Relaxed point defects in Cu2HgSnTe4 (I-42m)

Each is one defect in a periodic cell, named by the atoms that it adds and removes. Nearby atoms may have rearranged, and its site needn't be the most stable one. Unless it was free, the lattice is the bulk crystal's, which may come from another functional.

One interstitial O atom (Cu12Hg6OSn6Te24, charge -2), loosely relaxed in r2SCAN:
49
Lattice="3.1295 -9.3886 -6.182 3.1295 9.3886 -6.182 9.3886 -3.1295 6.182" pbc="T T T"
Cu 6.267 -3.158 -9.281
Cu 9.32 -0.048 -9.211
Te 7.733 -4.764 -7.902
Te 4.737 -1.558 -7.936
Te 10.902 -1.625 -7.883
Te 7.804 1.569 -7.941
Te 4.728 4.696 -7.943
Hg 9.328 -3.138 -6.2
Sn 6.263 0.008 -6.182
Hg 3.096 -3.124 -6.114
Sn 6.393 -6.439 -6.009
Te 4.756 -4.716 -4.459
Te 11.008 1.542 -4.464
Te 7.776 4.695 -4.47
Te 10.981 -4.707 -4.42
Te 7.78 -1.534 -4.389
Te 14.068 -1.533 -4.44
Te 4.7 1.558 -4.444
Te 4.668 7.819 -4.439
Te 8.069 -8.105 -4.224
O 9.382 -9.398 -3.172
Cu 3.155 -6.243 -3.136
Cu 9.443 -6.246 -3.085
Cu 6.292 -3.189 -3.078
Cu 12.566 -3.156 -3.096
Cu 3.106 -0.001 -3.135
Cu 9.447 -0.022 -3.121
Cu 6.215 3.16 -3.095
Cu 9.337 6.178 -3.082
Te 4.642 -1.633 -1.854
Te 7.883 1.625 -1.858
Te 7.921 -4.664 -1.772
Te 10.93 -1.654 -1.777
Te 1.628 1.621 -1.781
Te 10.953 4.662 -1.789
Te 11.021 -7.784 -1.707
Hg 6.228 0.01 -0.247
Sn 9.407 -9.389 -0.064
Hg 6.321 -6.207 -0.059
Hg 12.46 -0.023 -0.073
Sn 3.111 -3.095 -0.006
Sn 9.376 3.148 -0.008
Sn 9.219 -2.959 0.143
Te 10.9 -4.637 1.736
Te 10.943 1.59 1.736
Te 7.527 -1.281 1.962
Cu 9.429 -6.279 3.083
Cu 9.446 0.032 3.115
Hg 9.399 -3.046 6.105

One interstitial O atom (Cu12Hg6OSn6Te24), loosely relaxed in r2SCAN:
49
Lattice="3.1295 -9.3886 -6.182 3.1295 9.3886 -6.182 9.3886 -3.1295 6.182" pbc="T T T"
Cu 9.401 -0.045 -9.254
Cu 6.278 3.099 -9.274
Cu 6.348 -3.24 -9.165
Te 4.701 -1.592 -7.999
Te 4.715 4.69 -7.955
Te 7.894 -4.8 -7.855
Te 10.985 -1.576 -7.946
Te 7.798 1.505 -7.942
Hg 9.275 -2.969 -6.17
Sn 6.156 0.026 -6.208
Hg 9.324 3.156 -6.2
Sn 6.213 6.263 -6.171
Sn 6.249 -6.278 -6.128
Hg 15.546 -3.214 -6.074
Te 4.602 1.565 -4.471
Te 10.96 1.562 -4.452
Te 7.796 -7.816 -4.376
Te 4.7 -4.702 -4.412
Te 10.794 -4.541 -4.38
Te 7.681 -1.483 -4.41
Te 14.022 -1.525 -4.401
Te 7.772 4.724 -4.42
Te 4.693 7.751 -4.357
Cu 9.369 -0.003 -3.159
Cu 6.235 3.071 -3.172
Cu 9.409 -6.292 -3.085
Cu 12.496 -3.121 -3.063
Cu 3.161 -0.051 -3.071
Cu 6.262 -3.163 -3.04
Te 10.99 -7.888 -1.795
Te 10.877 -1.579 -1.776
Te 7.787 1.554 -1.833
Te 10.944 4.644 -1.783
Te 7.851 -4.705 -1.747
Te 4.69 -1.61 -1.719
Te 1.623 1.408 -1.595
Sn 8.986 3.458 -0.203
Hg 12.383 0.086 -0.059
Sn 9.384 -9.369 -0.023
Hg 12.487 -6.251 -0.017
Sn 9.353 -3.111 0.022
Hg 6.252 0.046 0.015
O 9.637 2.489 1.405
Te 10.927 -4.664 1.765
Te 7.861 -1.538 1.784
Te 11.095 1.374 2.042
Cu 9.422 -6.295 3.067
Cu 6.288 -3.142 3.06
Cu 9.502 -0.177 3.277

One interstitial O atom (Cu12Hg6OSn6Te24, charge -1, atomic moments summing to 0.8 μB), loosely relaxed in r2SCAN:
49
Lattice="3.1295 -9.3886 -6.182 3.1295 9.3886 -6.182 9.3886 -3.1295 6.182" pbc="T T T"
Cu 6.484 -2.991 -9.194
Te 11.02 -1.57 -7.951
Te 7.848 1.514 -7.952
Te 4.797 4.706 -7.992
Te 7.889 -4.71 -7.9
Te 4.747 -1.552 -7.936
Sn 6.217 -6.26 -6.257
Hg 9.499 -3.162 -6.156
Sn 6.285 -0.01 -6.179
Hg 9.377 3.138 -6.169
Te 7.799 -7.781 -4.499
Te 4.734 -4.698 -4.465
Te 7.829 -1.595 -4.46
Te 4.667 1.501 -4.478
Te 4.767 7.923 -4.498
Te 11.013 -4.723 -4.376
Te 14.083 -1.551 -4.437
Te 10.998 1.549 -4.421
Te 7.747 4.707 -4.438
Cu 9.399 -0.034 -3.161
Cu 6.173 3.121 -3.183
Cu 6.356 -9.385 -3.102
Cu 3.199 -6.295 -3.147
Cu 9.343 -6.238 -3.129
Cu 6.227 -3.091 -3.077
Cu 12.554 -3.122 -3.062
Cu 3.062 0.025 -3.067
Cu 12.517 3.126 -3.02
Cu 9.375 6.045 -2.968
Te 7.809 1.604 -1.977
Te 1.432 1.702 -1.909
Te 10.884 -7.843 -1.8
Te 7.796 -4.678 -1.776
Te 10.911 -1.599 -1.765
Te 4.701 -1.492 -1.73
Te 10.831 4.45 -1.606
Hg 12.554 0.003 -0.106
Sn 9.402 -9.379 0.006
Hg 12.462 -6.283 -0.038
Sn 9.384 -3.197 0.007
Sn 3.15 -3.08 -0.028
Hg 6.49 0.094 0.038
Sn 9.187 2.707 0.251
O 8.379 1.105 1.197
Te 10.94 -4.716 1.776
Te 7.774 -1.845 1.809
Te 11.335 1.687 1.783
Cu 9.352 0.182 2.62
Hg 9.284 -3.146 6.02
